Relaxed structures from a DFT study of Bi on Se's site in free-standing monolayer InSe

They can include metastable forms and reference structures, such as a clean host or a free molecule. Learned potentials proposed many of the starting structures, and made any amorphous part.

A slab (BiIn72Se71, charge -2, net moment 1 μB), relaxed in r2SCAN+rVV10:
144
Lattice="24.0428 0 0 -12.0214 20.8217 0 0 0 21" pbc="T T F"
Se 8.001 2.31 7.486
Se 12.019 2.309 7.473
Se 16.034 2.31 7.485
Se 5.998 5.776 7.488
Se 10.01 5.78 7.469
Se 14.025 5.78 7.468
Se 18.039 5.773 7.489
Se -4.004 9.243 7.483
Se -0.002 9.229 7.512
Se 3.998 9.244 7.487
Se 8.007 9.249 7.47
Se 16.027 9.249 7.467
Se 12.017 9.251 7.461
Se -6.013 12.723 7.468
Se -2.005 12.715 7.488
Se 2.001 12.717 7.49
Se 6.006 12.724 7.474
Se 10.015 12.726 7.47
Se 14.02 12.726 7.467
Se -8.021 16.202 7.484
Se -4.016 16.197 7.488
Se -0.002 16.193 7.486
Se 4.009 16.198 7.487
Se 8.015 16.201 7.486
Se 12.015 16.205 7.489
Se -6.033 19.675 7.51
Se -2.011 19.666 7.49
Se 2.008 19.664 7.487
Se 6.034 19.678 7.529
Se 3.964 2.32 7.569
Se 20.072 2.325 7.566
Se -1.992 5.742 7.569
Se 1.988 5.743 7.569
Se -10.047 19.694 7.569
Se 10.044 19.689 7.566
Se -0.008 2.309 7.685
In 10.011 3.466 8.747
In 14.026 3.466 8.747
In 8.003 6.934 8.75
In 12.018 6.937 8.738
In 16.032 6.934 8.748
In 6.004 10.407 8.747
In 10.013 10.409 8.739
In 14.022 10.409 8.737
In 18.032 10.406 8.743
In 8.012 13.883 8.748
In 12.018 13.887 8.749
In 16.025 13.882 8.744
In 3.995 0.004 8.835
In 8.003 0.001 8.771
In 12.022 -0.001 8.758
In 16.032 0.003 8.772
In 20.059 0.013 8.838
In 5.997 3.466 8.78
In 18.037 3.464 8.782
In -4.003 6.931 8.778
In -0.003 6.926 8.835
In 3.997 6.931 8.78
In -2.005 10.398 8.77
In 1.999 10.4 8.771
In -4.013 13.877 8.753
In -0.003 13.877 8.76
In 4.007 13.881 8.758
In -2.008 17.35 8.76
In -10.024 17.359 8.778
In -6.022 17.356 8.77
In 2.003 17.351 8.762
In 6.015 17.353 8.773
In 10.015 17.358 8.783
In 2.004 3.47 8.974
In 22.029 3.473 8.978
In 12.018 20.811 8.975
In 10.023 3.468 11.533
In 14.013 3.468 11.534
In 8.009 6.937 11.538
In 12.018 6.939 11.526
In 16.026 6.938 11.536
In 6.011 10.416 11.534
In 10.015 10.408 11.526
In 14.021 10.408 11.524
In 18.025 10.416 11.53
In -4.012 13.878 11.542
In -0.003 13.88 11.548
In 4.005 13.881 11.547
In 8.007 13.872 11.535
In 12.018 13.88 11.537
In 16.03 13.871 11.531
In -2.006 17.348 11.548
In -0.001 20.819 11.547
In 8.013 0 11.56
In 16.019 0.002 11.56
In 20.045 0.006 11.627
In 6.029 3.467 11.563
In 18.005 3.466 11.565
In -0.002 6.939 11.624
In 4.014 6.957 11.563
In 20.022 6.958 11.56
In -2.009 10.408 11.559
In 2.003 10.409 11.56
In -6.015 17.347 11.559
In 2 17.349 11.551
In 6.008 17.342 11.561
In 10.001 17.331 11.567
In 14.033 17.33 11.561
In -8.015 20.819 11.624
In -0.002 0.076 11.78
In -1.94 3.431 11.783
In 1.93 3.426 11.779
Se 8.049 2.313 12.831
Se 12.018 2.313 12.817
Se 15.986 2.314 12.836
Se 6.025 5.791 12.833
Se 10.021 5.784 12.807
Se 14.015 5.786 12.806
Se 18.011 5.793 12.829
Se -4.032 9.284 12.829
Se 4.024 9.283 12.832
Se 8.017 9.256 12.807
Se 12.019 9.252 12.802
Se 16.02 9.257 12.805
Se -6.016 12.72 12.815
Se -2.009 12.731 12.823
Se 2.002 12.731 12.824
Se 6.009 12.721 12.818
Se 10.015 12.714 12.807
Se 14.023 12.715 12.805
Se -8 16.158 12.829
Se -4.004 16.186 12.823
Se -0.004 16.192 12.825
Se 3.997 16.188 12.831
Se 7.994 16.157 12.836
Se 12.019 16.172 12.831
Se 5.982 19.648 12.842
Se -1.998 19.659 12.824
Se 1.993 19.659 12.831
Se 4.102 2.307 12.888
Se 19.932 2.313 12.896
Se -2.053 5.873 12.889
Se 2.047 5.868 12.888
Se -0.003 9.289 12.852
Se -9.965 19.578 12.888
Se -5.981 19.644 12.853
Se 9.967 19.577 12.895
Bi -0.005 2.311 13.539

A slab (BiIn72Se71, charge +2, net moment 1 μB), relaxed in HSE06:
144
Lattice="24.2335 0 0 -12.1167 20.9868 0 0 0 21" pbc="T T F"
Se 8.083 2.333 7.707
Se 12.112 2.337 7.703
Se 16.139 2.33 7.708
Se 20.157 2.307 7.747
Se 6.071 5.837 7.707
Se 10.103 5.831 7.708
Se 14.135 5.829 7.717
Se 18.167 5.829 7.734
Se -4.055 9.312 7.739
Se -0.01 9.309 7.737
Se 4.043 9.332 7.706
Se 8.082 9.331 7.708
Se 12.118 9.328 7.714
Se 16.151 9.325 7.731
Se -6.081 12.812 7.734
Se 6.061 12.818 7.702
Se 10.096 12.824 7.716
Se 14.131 12.822 7.73
Se -8.099 16.316 7.739
Se 8.067 16.31 7.707
Se 12.112 16.316 7.733
Se -6.079 19.822 7.737
Se 6.042 19.811 7.723
Se 10.058 19.8 7.746
Se 4.053 2.338 7.761
Se 0.043 2.355 7.82
Se -2.025 5.838 7.778
Se 2.032 5.839 7.76
Se -2.053 12.794 7.761
Se 2.018 12.795 7.758
Se -4.083 16.31 7.759
Se 4.045 16.307 7.761
Se -10.094 19.812 7.778
Se -2.047 19.835 7.756
Se 2.008 19.835 7.76
Se -0.023 16.31 7.868
In 22.184 3.484 8.92
In 12.09 20.966 8.924
In 4.049 0.011 9.015
In 8.038 0.03 8.993
In 12.094 0.038 8.981
In 16.165 0.022 8.986
In 2.091 3.539 9.038
In 6.096 3.523 8.977
In 10.098 3.51 8.967
In 14.123 3.505 8.971
In 18.129 3.507 8.982
In 0.015 6.999 9.015
In 4.08 7.016 8.977
In 8.093 7.004 8.966
In 12.115 7 8.97
In 16.138 6.998 8.985
In 20.16 6.998 9.008
In -2.037 10.447 9.003
In 2.026 10.443 8.993
In 6.07 10.487 8.966
In 10.101 10.489 8.97
In 14.127 10.488 8.983
In 18.157 10.482 8.998
In -0.018 13.915 8.98
In -4.083 13.967 8.999
In 4.061 13.953 8.981
In 8.078 13.975 8.97
In 12.11 13.974 8.984
In 16.137 13.981 8.997
In 10.082 17.443 8.981
In -6.107 17.497 9.003
In -2.096 17.513 8.981
In 2.05 17.508 8.969
In 6.083 17.486 8.986
In 14.121 17.458 9.008
In 8.04 20.964 9.007
In 21.994 3.496 11.742
In 12.003 20.797 11.746
In 4.038 0.021 11.81
In 8.036 0.031 11.793
In 12.089 0.036 11.781
In 16.152 0.018 11.784
In 6.145 3.533 11.775
In 10.11 3.513 11.768
In 14.109 3.507 11.773
In 18.074 3.509 11.782
In 0.018 6.985 11.81
In 8.104 7.01 11.767
In 12.116 7.003 11.771
In 16.13 7.001 11.787
In 20.146 7.001 11.811
In 4.113 7.054 11.774
In -2.037 10.445 11.801
In 2.025 10.441 11.793
In 6.078 10.497 11.768
In 10.103 10.488 11.77
In 14.126 10.487 11.784
In 18.155 10.481 11.8
In -0.02 13.914 11.802
In 4.057 13.949 11.781
In -4.083 13.967 11.797
In 8.072 13.962 11.772
In 12.109 13.966 11.786
In 16.135 13.98 11.8
In 10.055 17.394 11.781
In 14.116 17.444 11.811
In -6.108 17.498 11.801
In -2.098 17.512 11.801
In 2.044 17.504 11.799
In 6.072 17.477 11.784
In 8.018 20.952 11.804
In 2.188 3.598 11.865
Se -0.024 16.31 12.911
Se 12.108 2.341 13.049
Se -2.027 5.79 13.032
Se 10.106 5.833 13.029
Se 14.123 5.826 13.037
Se 6.094 5.85 13.04
Se 8.085 9.333 13.029
Se 12.111 9.324 13.037
Se -2.05 12.798 13.034
Se 2.02 12.796 13.018
Se 6.062 12.813 13.049
Se 10.087 12.815 13.036
Se -4.079 16.311 13.035
Se 4.035 16.298 13.007
Se -10.136 19.833 13.032
Se -2.045 19.836 13.021
Se 1.996 19.831 13.008
Se 4.167 2.346 13.065
Se 8.119 2.344 13.057
Se 16.1 2.326 13.061
Se 20.074 2.307 13.052
Se 18.144 5.82 13.056
Se 2.097 5.937 13.066
Se -4.057 9.316 13.075
Se -0.008 9.312 13.066
Se 16.14 9.322 13.051
Se 4.07 9.358 13.057
Se -6.081 12.812 13.064
Se 14.124 12.814 13.051
Se -8.097 16.313 13.075
Se 8.045 16.277 13.06
Se 12.092 16.3 13.055
Se 10.013 19.725 13.053
Se -6.077 19.822 13.065
Se 6.013 19.794 13.061
Bi 0.033 2.348 13.298

A slab (BiIn72Se71, charge +1, net moment 2 μB), relaxed in HSE06:
144
Lattice="24.2335 0 0 -12.1167 20.9868 0 0 0 21" pbc="T T F"
Se 8.099 2.327 7.732
Se 12.122 2.326 7.732
Se 16.145 2.323 7.733
Se 6.082 5.843 7.725
Se 10.114 5.834 7.729
Se 14.146 5.831 7.738
Se 4.045 9.349 7.729
Se 8.091 9.339 7.727
Se 12.13 9.333 7.736
Se 2.011 12.823 7.749
Se 6.055 12.833 7.728
Se 10.104 12.83 7.736
Se -0.012 16.318 7.749
Se 4.025 16.317 7.743
Se 8.063 16.316 7.73
Se 12.122 16.321 7.75
Se 2.007 19.813 7.744
Se 6.037 19.809 7.745
Se 4.067 2.34 7.775
Se 20.162 2.308 7.756
Se 0.051 2.353 7.832
Se -2.014 5.848 7.787
Se 18.178 5.834 7.753
Se 2.041 5.851 7.771
Se -4.038 9.328 7.763
Se 0 9.329 7.759
Se 16.164 9.332 7.752
Se -6.058 12.825 7.762
Se -2.026 12.821 7.759
Se 14.145 12.828 7.751
Se -8.077 16.323 7.763
Se -4.047 16.321 7.759
Se -10.082 19.815 7.788
Se -6.059 19.821 7.76
Se -2.027 19.816 7.751
Se 10.061 19.802 7.752
In 22.189 3.491 8.922
In 12.096 20.958 8.937
In 4.068 0.007 9.026
In 8.085 0.006 9.008
In 12.109 0 8.999
In 2.099 3.546 9.038
In 6.114 3.524 8.991
In 10.115 3.505 8.986
In 14.128 3.5 8.99
In 18.133 3.505 8.996
In 0.024 7.02 9.026
In 4.089 7.032 8.988
In 8.105 7.011 8.983
In 12.126 7.003 8.99
In 16.148 7.003 9.003
In 20.173 7.012 9.022
In -6.06 10.497 9.017
In -2.02 10.498 9.018
In 2.029 10.499 9.006
In 6.074 10.505 8.983
In 10.109 10.497 8.988
In 14.14 10.495 9.003
In -8.076 13.987 9.017
In -4.04 13.991 9.017
In -0.005 13.99 9.009
In 4.035 13.985 8.997
In 8.076 13.981 8.986
In 12.12 13.979 9.001
In 10.082 17.446 8.992
In -6.056 17.487 9.019
In -2.024 17.486 9.01
In 2.006 17.482 9.001
In 6.042 17.471 8.997
In 14.138 17.461 9.022
In 4.016 20.981 8.999
In 8.036 20.958 9.014
In 21.996 3.504 11.741
In 4.056 0.02 11.819
In 8.082 0.007 11.81
In 12.104 -0.001 11.799
In 6.163 3.535 11.787
In 10.127 3.508 11.786
In 14.115 3.502 11.79
In 18.079 3.506 11.793
In 0.029 7.006 11.818
In 8.117 7.018 11.784
In 12.127 7.005 11.79
In 16.142 7.006 11.804
In 20.16 7.013 11.823
In 4.126 7.074 11.783
In -6.061 10.496 11.818
In -2.019 10.496 11.818
In 2.029 10.497 11.808
In 6.083 10.516 11.782
In 10.112 10.496 11.789
In 14.14 10.494 11.804
In -8.078 13.987 11.818
In -4.04 13.992 11.816
In -0.007 13.989 11.808
In 4.032 13.981 11.797
In 8.07 13.968 11.786
In 12.119 13.972 11.802
In 10.054 17.395 11.789
In -6.059 17.489 11.819
In -2.026 17.486 11.809
In 2.001 17.479 11.801
In 6.032 17.461 11.798
In 14.132 17.45 11.823
In 12 20.795 11.756
In 8.012 20.945 11.809
In 4.002 20.977 11.799
In 2.211 3.621 11.865
Se -2.012 5.792 13.038
Se 10.116 5.836 13.045
Se 6.103 5.857 13.049
Se 8.092 9.341 13.043
Se -10.128 19.842 13.04
Se 8.13 2.339 13.064
Se 12.119 2.33 13.056
Se 16.111 2.318 13.065
Se 20.088 2.306 13.058
Se 4.174 2.354 13.07
Se 14.135 5.828 13.053
Se 18.159 5.822 13.066
Se 2.11 5.95 13.073
Se -4.037 9.328 13.083
Se 0.003 9.328 13.07
Se 12.122 9.33 13.053
Se 16.154 9.328 13.067
Se 4.073 9.374 13.062
Se -6.059 12.825 13.074
Se -2.022 12.823 13.07
Se 2.014 12.823 13.06
Se 6.057 12.828 13.054
Se 10.094 12.823 13.05
Se 14.136 12.823 13.067
Se -8.079 16.324 13.082
Se -4.044 16.323 13.071
Se -0.011 16.318 13.064
Se 4.018 16.31 13.056
Se 8.042 16.285 13.063
Se 12.1 16.309 13.064
Se 10.012 19.725 13.063
Se -6.061 19.826 13.071
Se -2.026 19.819 13.061
Se 1.997 19.81 13.057
Se 6.011 19.793 13.063
Bi 0.053 2.351 13.275

A slab (BiIn72Se71, charge +1), relaxed in HSE06:
144
Lattice="24.2335 0 0 -12.1167 20.9868 0 0 0 21" pbc="T T F"
Se 16.127 2.303 7.538
Se 20.125 2.269 7.45
Se 0.106 2.363 7.472
Se 6.12 5.838 7.53
Se 6.009 19.778 7.53
Se 10.079 19.825 7.536
Se 8.098 2.325 7.564
Se 12.116 2.315 7.554
Se 4.06 2.356 7.585
Se -1.955 5.812 7.559
Se 2.078 5.823 7.607
Se 10.138 5.833 7.552
Se 14.157 5.83 7.566
Se 18.16 5.813 7.551
Se -4.033 9.336 7.604
Se 0.012 9.28 7.62
Se 12.142 9.345 7.574
Se 16.166 9.336 7.597
Se 4.061 9.355 7.555
Se 8.109 9.35 7.558
Se -6.066 12.825 7.62
Se -2.026 12.793 7.606
Se 2.006 12.788 7.6
Se 6.066 12.841 7.563
Se 14.147 12.846 7.601
Se 10.117 12.851 7.576
Se -8.096 16.345 7.621
Se -4.054 16.304 7.598
Se -0.023 16.289 7.585
Se 4.009 16.288 7.567
Se 8.074 16.33 7.559
Se 12.128 16.349 7.587
Se -6.061 19.819 7.58
Se -2.037 19.8 7.579
Se 1.986 19.788 7.56
Se -10.094 19.85 7.591
In 22.215 3.388 8.575
In -0.022 0.051 8.744
In -4.007 6.954 8.685
In 4.06 0.026 8.833
In 8.075 0 8.835
In 6.098 3.521 8.812
In 10.112 3.502 8.811
In 14.122 3.488 8.806
In 18.151 3.457 8.764
In 4.129 7.024 8.79
In 8.125 7.013 8.801
In 12.136 7.009 8.817
In 16.149 7.003 8.831
In 6.088 10.511 8.813
In 10.119 10.516 8.823
In 14.14 10.514 8.846
In 4.034 13.965 8.834
In 8.084 14.001 8.821
In 12.122 14.017 8.845
In -2.031 17.473 8.842
In 1.997 17.46 8.827
In 6.03 17.455 8.808
In 10.088 17.496 8.813
In 8.025 20.94 8.769
In -0.018 20.973 8.82
In 4.004 20.953 8.798
In 2.075 3.508 8.904
In 0.071 6.961 8.873
In -1.991 10.476 8.865
In 2.043 10.465 8.86
In 18.167 10.501 8.866
In -8.082 14.014 8.871
In -4.035 13.983 8.862
In -0.004 13.968 8.854
In -10.11 17.529 8.863
In -6.057 17.498 8.854
In 22.066 3.106 11.337
In 24.03 0.221 11.545
In 19.929 7.083 11.483
In 8.062 0.004 11.636
In 4.035 0.056 11.628
In 6.133 3.539 11.61
In 10.122 3.504 11.611
In 14.113 3.484 11.604
In 18.108 3.45 11.562
In 8.158 7.025 11.601
In 12.141 7.015 11.617
In 16.123 7.004 11.637
In 4.221 7.073 11.577
In 6.105 10.532 11.613
In 10.125 10.526 11.623
In 14.136 10.523 11.647
In 4.025 13.951 11.635
In 8.087 14.01 11.622
In 12.122 14.035 11.646
In 6.014 17.438 11.608
In -2.037 17.472 11.642
In 1.989 17.455 11.627
In 10.077 17.506 11.612
In 7.962 20.899 11.574
In -0.029 20.971 11.62
In 3.984 20.95 11.599
In 2.085 3.523 11.728
In 0.174 6.843 11.67
In -1.987 10.435 11.66
In 2.032 10.428 11.665
In 18.15 10.515 11.671
In -8.1 14.045 11.673
In -4.033 13.978 11.661
In -0.009 13.953 11.653
In -6.07 17.507 11.652
In -10.16 17.611 11.666
Se 20.095 2.253 12.823
Se 10.037 19.861 12.84
Se -10.251 20.055 12.82
Se 8.118 2.341 12.879
Se 12.119 2.319 12.875
Se 16.126 2.306 12.853
Se 4.148 2.363 12.899
Se -1.491 5.109 12.943
Se 10.147 5.835 12.873
Se 14.145 5.812 12.881
Se 18.178 5.776 12.875
Se 2.279 5.909 12.885
Se 6.168 5.86 12.877
Se -0.004 9.195 12.901
Se -4.035 9.251 12.901
Se 8.116 9.35 12.867
Se 12.131 9.339 12.887
Se 16.149 9.321 12.91
Se 4.112 9.36 12.892
Se -6.071 12.837 12.919
Se -2.025 12.766 12.91
Se 2.007 12.771 12.897
Se 6.078 12.846 12.886
Se 10.107 12.855 12.885
Se 14.129 12.851 12.912
Se -4.058 16.313 12.906
Se -0.022 16.291 12.895
Se 4.007 16.285 12.881
Se 8.065 16.343 12.872
Se -8.13 16.405 12.901
Se 12.091 16.379 12.901
Se -6.09 19.841 12.896
Se -2.041 19.809 12.886
Se 1.984 19.795 12.873
Se 5.983 19.768 12.868
Bi -0.071 2.763 13.55

A slab (BiIn72Se71, net moment 1 μB), relaxed in HSE06:
144
Lattice="24.2335 0 0 -12.1167 20.9868 0 0 0 21" pbc="T T F"
Se 8.079 2.327 7.725
Se 12.117 2.326 7.711
Se 16.155 2.327 7.725
Se 6.055 5.827 7.732
Se 10.096 5.828 7.707
Se 14.137 5.828 7.707
Se 18.179 5.828 7.732
Se -4.035 9.331 7.725
Se 4.035 9.331 7.725
Se 8.076 9.327 7.707
Se 12.117 9.328 7.698
Se 16.158 9.327 7.707
Se -6.053 12.828 7.711
Se -2.017 12.822 7.731
Se 2.017 12.822 7.731
Se 6.053 12.828 7.711
Se 10.097 12.827 7.707
Se 14.137 12.827 7.707
Se -8.073 16.325 7.725
Se -4.041 16.327 7.731
Se 0 16.323 7.727
Se 4.041 16.327 7.731
Se 8.073 16.325 7.725
Se 12.117 16.327 7.732
Se -2.023 19.821 7.731
Se 2.024 19.821 7.731
Se 4.031 2.332 7.801
Se 20.202 2.332 7.801
Se -2.015 5.823 7.801
Se 2.016 5.823 7.802
Se 0 9.313 7.763
Se -10.101 19.828 7.801
Se -6.071 19.828 7.763
Se 6.071 19.828 7.763
Se 10.101 19.828 7.801
Se 0 2.332 7.978
In 8.081 0.003 8.995
In 12.117 0.001 8.978
In 16.152 0.003 8.995
In 6.081 3.504 9
In 10.103 3.499 8.965
In 14.131 3.499 8.965
In 18.153 3.504 9
In 4.055 7.012 9
In 8.083 6.999 8.967
In 12.117 6.997 8.956
In 16.15 6.999 8.967
In 20.178 7.012 9
In -6.062 10.498 8.965
In -2.024 10.495 8.995
In 2.024 10.495 8.995
In 6.062 10.498 8.965
In 10.099 10.493 8.956
In 14.135 10.493 8.955
In -8.076 13.986 8.965
In -4.039 13.991 8.978
In 0 13.992 8.983
In 4.04 13.991 8.978
In 8.076 13.986 8.965
In 12.117 13.985 8.967
In -6.059 17.485 8.995
In -2.018 17.488 8.983
In 2.018 17.488 8.983
In 6.059 17.485 8.995
In 10.091 17.467 9
In 14.142 17.467 9
In 2.069 3.527 9.12
In 22.164 3.527 9.12
In 0 7 9.052
In 12.117 20.929 9.12
In -8.074 20.985 9.052
In 8.074 20.985 9.052
In 8.092 0.001 11.795
In 12.117 0 11.778
In 16.142 0.001 11.794
In 6.133 3.509 11.795
In 10.118 3.501 11.764
In 14.115 3.501 11.764
In 18.101 3.509 11.795
In 8.094 7.005 11.766
In 12.117 7.001 11.754
In 16.139 7.005 11.766
In 4.086 7.054 11.795
In 20.148 7.054 11.795
In -2.027 10.505 11.795
In 2.028 10.505 11.795
In 6.072 10.51 11.764
In 10.102 10.491 11.754
In 14.132 10.491 11.754
In 18.162 10.51 11.764
In -4.039 13.991 11.778
In 0 13.996 11.782
In 4.039 13.991 11.778
In 8.071 13.971 11.764
In 12.117 13.972 11.766
In 16.163 13.971 11.764
In 10.07 17.42 11.795
In 14.164 17.42 11.795
In -6.052 17.476 11.795
In -2.015 17.487 11.782
In 2.016 17.487 11.782
In 6.052 17.476 11.794
In 8.065 20.979 11.85
In 2.159 3.578 11.945
In 22.074 3.578 11.945
In 0 7.011 11.85
In 12.117 20.826 11.944
In -8.064 20.979 11.85
Se 12.117 2.331 13.031
Se 6.089 5.848 13.04
Se 10.109 5.834 13.017
Se 14.125 5.834 13.017
Se 18.144 5.847 13.04
Se 8.087 9.335 13.017
Se 12.117 9.328 13.012
Se 16.146 9.335 13.017
Se -6.058 12.826 13.031
Se -2.02 12.838 13.039
Se 2.02 12.838 13.039
Se 6.058 12.826 13.031
Se 10.095 12.813 13.017
Se 14.138 12.813 13.017
Se -4.028 16.316 13.039
Se 0 16.323 13.039
Se 4.028 16.316 13.039
Se 8.049 16.274 13.05
Se 12.117 16.288 13.04
Se -2.008 19.815 13.039
Se 2.008 19.815 13.039
Se 4.18 2.328 13.105
Se 8.135 2.332 13.05
Se 16.099 2.332 13.05
Se 20.053 2.328 13.105
Se -2.087 5.954 13.105
Se 2.087 5.954 13.105
Se -4.067 9.377 13.05
Se 0 9.365 13.059
Se 4.067 9.377 13.05
Se -8.049 16.274 13.05
Se -10.023 19.701 13.105
Se 10.023 19.701 13.105
Se -6.026 19.802 13.059
Se 6.026 19.802 13.059
Bi 0 2.332 13.302

A slab (BiIn72Se71, net moment 1 μB), relaxed in HSE06:
144
Lattice="24.2335 0 0 -12.1167 20.9868 0 0 0 21" pbc="T T F"
Se 8.09 2.328 7.517
Se 12.123 2.325 7.514
Se 16.155 2.322 7.514
Se 20.19 2.312 7.517
Se 0.058 2.352 7.526
Se 6.079 5.836 7.506
Se 10.116 5.831 7.514
Se 14.152 5.829 7.522
Se 18.189 5.827 7.534
Se 0.002 9.316 7.533
Se 4.045 9.334 7.514
Se 8.093 9.334 7.512
Se 12.134 9.331 7.522
Se 16.168 9.327 7.537
Se -6.059 12.82 7.549
Se -2.025 12.814 7.537
Se 2.013 12.815 7.529
Se 6.06 12.827 7.511
Se 10.109 12.831 7.52
Se 14.146 12.829 7.538
Se -4.049 16.318 7.539
Se -0.012 16.313 7.528
Se 4.027 16.312 7.518
Se 8.072 16.32 7.511
Se 12.126 16.329 7.531
Se -6.065 19.823 7.537
Se -2.029 19.814 7.53
Se 2.008 19.81 7.519
Se 6.042 19.807 7.513
Se 10.085 19.82 7.52
Se 4.036 2.35 7.558
Se -2.002 5.813 7.56
Se 2.039 5.814 7.555
Se -4.032 9.312 7.551
Se -8.085 16.33 7.551
Se -10.103 19.837 7.56
In 22.238 3.452 8.747
In 4.046 0.018 8.8
In 8.074 0.003 8.785
In 24.211 0.027 8.77
In 6.079 3.51 8.771
In 10.107 3.498 8.767
In 14.139 3.493 8.769
In 18.173 3.487 8.768
In -4.025 6.979 8.802
In 0.028 6.99 8.798
In 4.065 7.002 8.769
In 8.094 7 8.765
In 12.131 6.997 8.772
In 16.166 6.992 8.784
In -6.05 10.487 8.8
In -2.011 10.484 8.795
In 2.025 10.482 8.783
In 6.069 10.495 8.764
In 10.11 10.497 8.771
In 14.147 10.495 8.786
In -8.075 13.996 8.801
In -4.038 13.988 8.795
In -0.004 13.983 8.785
In 4.037 13.98 8.773
In 8.08 13.988 8.766
In 12.123 13.996 8.783
In -10.103 17.502 8.802
In -6.06 17.496 8.797
In -2.026 17.484 8.786
In 2.01 17.479 8.775
In 6.048 17.475 8.768
In 10.091 17.483 8.766
In -0.007 20.983 8.774
In 4.027 20.977 8.769
In 8.057 20.968 8.775
In 2.047 3.511 8.892
In 22.203 3.355 11.55
In 4.037 0.034 11.595
In 8.07 0.006 11.586
In 24.103 0.077 11.571
In 6.109 3.52 11.566
In 10.116 3.5 11.566
In 14.132 3.493 11.568
In 18.143 3.484 11.565
In 0.036 6.977 11.593
In 4.09 7.027 11.564
In 8.104 7.006 11.564
In 12.133 6.999 11.571
In 16.166 6.992 11.584
In 20.216 6.955 11.603
In -6.046 10.481 11.601
In -2.01 10.48 11.594
In 2.025 10.478 11.584
In 6.075 10.504 11.563
In 10.113 10.498 11.569
In 14.148 10.495 11.586
In -8.079 14.003 11.601
In -4.038 13.988 11.594
In -0.006 13.981 11.584
In 4.034 13.977 11.572
In 8.076 13.982 11.565
In 12.122 13.997 11.583
In -6.065 17.499 11.595
In -2.028 17.484 11.585
In 2.006 17.477 11.574
In 6.039 17.466 11.568
In 10.073 17.46 11.563
In 14.112 17.523 11.603
In -0.012 20.982 11.574
In 4.014 20.973 11.569
In 8.027 20.951 11.574
In 2 3.492 11.71
Se 8.113 2.339 12.833
Se 12.123 2.327 12.828
Se 16.136 2.316 12.828
Se 20.139 2.297 12.825
Se 4.13 2.353 12.845
Se -1.973 5.725 12.805
Se 6.096 5.848 12.828
Se 10.117 5.832 12.821
Se 14.145 5.823 12.828
Se 18.179 5.806 12.838
Se 2.091 5.904 12.846
Se -4.023 9.297 12.848
Se 0.005 9.313 12.846
Se 8.094 9.336 12.819
Se 12.126 9.328 12.83
Se 16.161 9.32 12.845
Se 4.068 9.351 12.831
Se -6.058 12.821 12.847
Se -2.021 12.815 12.845
Se 2.017 12.815 12.831
Se 6.062 12.826 12.826
Se 10.1 12.829 12.825
Se 14.136 12.827 12.843
Se -8.095 16.346 12.849
Se -4.047 16.322 12.844
Se -0.009 16.314 12.835
Se 4.023 16.307 12.826
Se 8.058 16.304 12.826
Se 12.101 16.33 12.838
Se -6.068 19.828 12.846
Se -2.027 19.818 12.833
Se 2.001 19.808 12.827
Se 6.016 19.792 12.83
Se 10.038 19.776 12.824
Se -10.162 19.903 12.809
Bi 0.038 2.353 13.494
